Relaxed crystal structures

KLiWO4 (Cc), relaxed in r2SCAN:
{"group": "Cc", "cell": {"a": 5.567, "b": 9.195, "c": 9.177, "beta": 89.6}, "sites": [["K", "4a", 0, -0.0003, 0], ["W", "4a", 0.0016, 0.3211, 0.2316], ["Li", "4a", 0.0034, 0.6546, 0.346], ["O", "4a", 0.1009, 0.3354, 0.0475], ["O", "4a", 0.8356, 0.4794, 0.2812], ["O", "4a", 0.8132, 0.1652, 0.2468], ["O", "4a", 0.2551, 0.3007, 0.3463]]}

CsLiWO4 (Cc), relaxed in r2SCAN:
{"group": "Cc", "cell": {"a": 10.137, "b": 5.877, "c": 10.285, "beta": 110.16}, "sites": [["Cs", "4a", 0, 0.2358, 0], ["Li", "4a", 0.1209, 0.2443, 0.3726], ["W", "4a", 0.246, 0.2515, 0.7478], ["O", "4a", 0.1415, 0.0408, 0.7903], ["O", "4a", 0.1961, 0.4745, 0.2878], ["O", "4a", 0.2195, 0.2354, 0.568], ["O", "4a", 0.4264, 0.206, 0.8452]]}

Li5W3O11(OH) (P-1), relaxed in r2SCAN:
{"group": "P-1", "cell": {"a": 8.916, "b": 8.837, "c": 8.721, "alpha": 107.01, "beta": 106.91, "gamma": 108.79}, "sites": [["Li", "2i", 0.1121, 0.2767, 0.8613], ["Li", "2i", 0.257, 0.8813, 0.1107], ["Li", "2i", 0.8805, 0.1135, 0.2814], ["Li", "2i", 0.6032, 0.2026, 0.4352], ["Li", "2i", 0.2084, 0.4348, 0.6108], ["H", "2i", 0.6116, 0.3125, 0.8329], ["W", "2i", 0.4685, 0.2272, 0.0394], ["W", "2i", 0.2265, 0.0558, 0.4698], ["W", "2i", 0.0619, 0.4685, 0.2285], ["O", "2i", 0.3481, 0.3453, 0.0195], ["O", "2i", 0.3568, 0.0541, 0.3483], ["O", "2i", 0.056, 0.3515, 0.3633], ["O", "2i", 0.5986, 0.2467, 0.9059], ["O", "2i", 0.2517, 0.9209, 0.5834], ["O", "2i", 0.9218, 0.5703, 0.2475], ["O", "2i", 0.6102, 0.3135, 0.2651], ["O", "2i", 0.3018, 0.2729, 0.6243], ["O", "2i", 0.2797, 0.6311, 0.3091], ["O", "2i", 0.3187, 0.0035, 0.9655], ["O", "2i", 0.0035, 0.9691, 0.3145], ["O", "2i", 0.9795, 0.3114, 0.0043]]}

Li5W3O11(OH) (P-1), relaxed in r2SCAN:
{"group": "P-1", "cell": {"a": 9.042, "b": 8.624, "c": 8.427, "alpha": 100.53, "beta": 108.21, "gamma": 112.44}, "sites": [["Li", "2i", 0.096, 0.2514, 0.903], ["Li", "2i", 0.4367, 0.5956, 0.2249], ["Li", "2i", 0.8597, 0.1167, 0.287], ["Li", "2i", 0.6252, 0.196, 0.4522], ["Li", "2i", 0.1914, 0.4324, 0.5992], ["H", "2i", 0.2515, 0.8836, 0.0223], ["W", "2i", 0.4453, 0.2152, 0.0936], ["W", "2i", 0.2343, 0.0824, 0.4264], ["W", "2i", 0.0446, 0.4935, 0.2179], ["O", "2i", 0.3185, 0.3262, 0.1113], ["O", "2i", 0.366, 0.0878, 0.3045], ["O", "2i", 0.0236, 0.364, 0.358], ["O", "2i", 0.5101, 0.2755, 0.9314], ["O", "2i", 0.255, 0.9448, 0.5559], ["O", "2i", 0.9202, 0.6065, 0.2439], ["O", "2i", 0.6462, 0.3173, 0.2868], ["O", "2i", 0.32, 0.3004, 0.5759], ["O", "2i", 0.2765, 0.6412, 0.3098], ["O", "2i", 0.3061, 0.9625, 0.9646], ["O", "2i", 0.0088, 0.9954, 0.2785], ["O", "2i", 0.9533, 0.3304, 0]]}

Li2WO4·H2O (P21), relaxed in r2SCAN:
{"group": "P2_1", "cell": {"a": 5.817, "b": 5.15, "c": 8.597, "beta": 107.85}, "sites": [["Li", "2a", 0.3405, 0.5197, 1.0038], ["Li", "2a", 0.5533, 0.496, 0.3962], ["W", "2a", 0.2687, 0.0162, 0.2044], ["O", "2a", 0.9578, 0.0937, 0.1602], ["O", "2a", 0.4245, 0.1516, 0.398], ["O", "2a", 0.3867, 0.1542, 0.055], ["O", "2a", 0.322, 0.6744, 0.212], ["O", "2a", 0.888, 0.4212, 0.4075], ["H", "2a", 0.9204, 0.3353, 0.315], ["H", "2a", 0.9989, 0.5657, 0.4396]]}

Li2WO4·H2O (Ama2), relaxed in r2SCAN:
{"group": "Ama2", "cell": {"a": 9.075, "b": 10.868, "c": 5.34}, "sites": [["Li", "8c", 0.0619, 0.1767, 0.002], ["W", "4b", 0.25, 0.157, 0.5168], ["O", "8c", 0.0898, 0.2272, 0.6462], ["O", "4b", 0.25, 0.1658, 0.1821], ["O", "4b", 0.25, 1.003, 0.6233], ["O", "4a", 0, 0, 0.9238], ["H", "8c", 0.0843, 0.9856, 0.812]]}

Li2WO4·H2O (Pna21), relaxed in r2SCAN:
{"group": "Pna2_1", "cell": {"a": 11.429, "b": 8.638, "c": 5.144}, "sites": [["Li", "4a", 0.187, 0.666, 0.252], ["Li", "4a", 0.1608, 0.0773, 0.2442], ["W", "4a", 0.364, 0.3648, 0.2423], ["O", "4a", 0.0119, 0.1614, 0.1517], ["O", "4a", 0.2829, 0.2069, 0.113], ["O", "4a", 0.1908, 0.0421, 0.6117], ["O", "4a", 0.154, 0.8647, 0.0867], ["O", "4a", 0.4793, 0.0807, 0.7776], ["H", "4a", 0.5171, 0.1741, 0.8414], ["H", "4a", 0.4863, 1.0106, 0.9252]]}

Li2WO4·H2O (Cc), relaxed in r2SCAN:
{"group": "Cc", "cell": {"a": 5.511, "b": 9.227, "c": 9.699, "beta": 86.53}, "sites": [["Li", "4a", 0.964, 0.9959, 0.245], ["Li", "4a", -0.0406, 0.6734, 0.3696], ["W", "4a", -0.0349, 0.3393, 0.2412], ["O", "4a", 0.02, 0.3525, 0.0608], ["O", "4a", 0.7942, 0.4929, 0.3077], ["O", "4a", 0.8008, 0.1774, 0.2849], ["O", "4a", 0.2541, 0.3361, 0.3136], ["O", "4a", 0.0032, 0.9506, 0.0558], ["H", "4a", 0.8555, 0.9161, 0.0171], ["H", "4a", 0.1151, 0.9797, 0.9799]]}
